Relaxed structures: Ag(001) on N-ended Ta2N(0001) (ε-Fe2N structure)

The metal film is strained to fit the substrate, and the learned potential PET-MAD placed it. DFT then relaxed the substrate's upper half and the film's two nearest planes, with the rest of the film rigid.

The substrate's slab alone (30 N and 60 Ta atoms), relaxed in r2SCAN+rVV10:
90
Lattice="0 9.1434 0 -13.1973 -4.5717 0 0 0 27.5869" pbc="T T F"
Ta -8.837 -2.977 5.501
Ta -11.475 -1.594 5.5
Ta -6.196 -1.594 5.5
Ta -8.715 -0.001 5.504
Ta -3.436 -0.001 5.504
Ta -11.476 1.595 5.501
Ta -6.197 1.595 5.501
Ta -0.919 1.595 5.501
Ta -8.836 2.978 5.5
Ta -3.557 2.978 5.5
Ta -11.354 4.571 5.504
Ta -6.075 4.571 5.504
Ta -0.796 4.571 5.504
Ta -3.558 6.167 5.501
Ta -0.917 7.549 5.5
N -10.557 0 6.625
N -5.278 0 6.625
N 0.001 0 6.625
N -7.918 4.572 6.625
N -2.639 4.572 6.625
Ta -12.324 -3.058 7.87
Ta -9.684 -1.513 7.87
Ta -4.405 -1.513 7.87
Ta -12.306 0 7.868
Ta -7.027 0 7.868
Ta -1.748 0 7.868
Ta -9.684 1.513 7.87
Ta -4.405 1.514 7.87
Ta -12.324 3.058 7.87
Ta -7.045 3.058 7.87
Ta -1.766 3.058 7.87
Ta -9.666 4.572 7.868
Ta -4.387 4.572 7.868
Ta -7.045 6.085 7.87
Ta -1.766 6.085 7.87
N -10.558 -3.048 9.115
N -7.918 -1.524 9.115
N -7.919 1.524 9.115
N -2.639 1.524 9.115
N -10.558 3.048 9.115
N -5.279 3.048 9.115
N 0 3.048 9.115
N -5.279 6.096 9.115
N 0 6.096 9.115
N -2.639 7.619 9.115
Ta -8.803 -3.04 10.377
Ta -11.443 -1.531 10.377
Ta -6.164 -1.531 10.377
Ta -8.788 0 10.378
Ta -3.509 0 10.378
Ta -11.443 1.531 10.377
Ta -6.164 1.531 10.377
Ta -0.885 1.531 10.377
Ta -8.803 3.04 10.377
Ta -3.524 3.04 10.377
Ta -11.427 4.572 10.378
Ta -6.148 4.572 10.378
Ta -0.869 4.572 10.378
Ta -3.524 6.103 10.377
Ta -0.885 7.612 10.377
N -10.558 -0.001 11.552
N -5.279 -0.001 11.552
N 0 -0.001 11.552
N -7.918 4.571 11.552
N -2.639 4.571 11.552
Ta -12.296 -3.01 12.805
Ta -9.656 -1.564 12.804
Ta -12.363 0 12.804
Ta -7.084 0 12.804
Ta -1.805 0 12.804
Ta -9.656 1.562 12.805
Ta -4.377 1.562 12.805
Ta -12.295 3.008 12.804
Ta -7.016 3.008 12.804
Ta -1.737 3.008 12.804
Ta -9.724 4.572 12.804
Ta -4.445 4.571 12.804
Ta -7.017 6.134 12.805
Ta -1.738 6.134 12.805
Ta -4.377 7.579 12.804
N -10.559 -3.048 13.728
N -7.919 -1.524 13.728
N -7.92 1.524 13.728
N -2.64 1.524 13.728
N -10.558 3.048 13.728
N -5.279 3.048 13.728
N 0 3.048 13.728
N -5.28 6.095 13.728
N -0.001 6.095 13.728
N -2.64 7.619 13.728

The strained film alone (60 Ag atoms), relaxed in r2SCAN+rVV10:
60
Lattice="0 9.1434 0 -13.1973 -4.5717 0 0 0 27.5869" pbc="T T F"
Ag -11.546 -3.727 15.919
Ag -8.907 -2.813 15.919
Ag -6.267 -1.899 15.919
Ag -12.426 -0.984 15.919
Ag -3.628 -0.984 15.919
Ag -9.787 -0.07 15.919
Ag -0.989 -0.07 15.919
Ag -7.147 0.844 15.919
Ag -4.508 1.759 15.919
Ag -10.667 2.673 15.919
Ag -1.868 2.673 15.919
Ag -8.027 3.587 15.919
Ag -5.388 4.502 15.919
Ag -2.748 5.416 15.919
Ag -0.109 6.33 15.919
Ag -10.666 -1.899 17.987
Ag -8.027 -0.984 17.987
Ag -5.387 -0.07 17.987
Ag -11.546 0.844 17.987
Ag -2.748 0.844 17.987
Ag -8.907 1.759 17.987
Ag -0.108 1.759 17.987
Ag -6.267 2.673 17.987
Ag -12.426 3.587 17.987
Ag -3.628 3.587 17.987
Ag -9.786 4.502 17.987
Ag -0.988 4.502 17.987
Ag -7.147 5.416 17.987
Ag -4.507 6.33 17.987
Ag -1.868 7.245 17.987
Ag -11.545 -3.726 20.081
Ag -8.905 -2.812 20.081
Ag -6.266 -1.898 20.081
Ag -12.425 -0.983 20.081
Ag -3.627 -0.983 20.081
Ag -9.785 -0.069 20.081
Ag -0.987 -0.069 20.081
Ag -7.146 0.845 20.081
Ag -4.506 1.76 20.081
Ag -10.665 2.674 20.081
Ag -1.867 2.674 20.081
Ag -8.026 3.588 20.081
Ag -5.386 4.503 20.081
Ag -2.747 5.417 20.081
Ag -0.107 6.331 20.081
Ag -10.665 -1.898 22.119
Ag -8.026 -0.983 22.119
Ag -5.386 -0.069 22.119
Ag -11.545 0.845 22.119
Ag -2.747 0.845 22.119
Ag -8.905 1.76 22.119
Ag -0.107 1.76 22.119
Ag -6.266 2.674 22.119
Ag -12.425 3.588 22.119
Ag -3.627 3.588 22.119
Ag -9.785 4.503 22.119
Ag -0.987 4.503 22.119
Ag -7.146 5.417 22.119
Ag -4.506 6.331 22.119
Ag -1.867 7.246 22.119
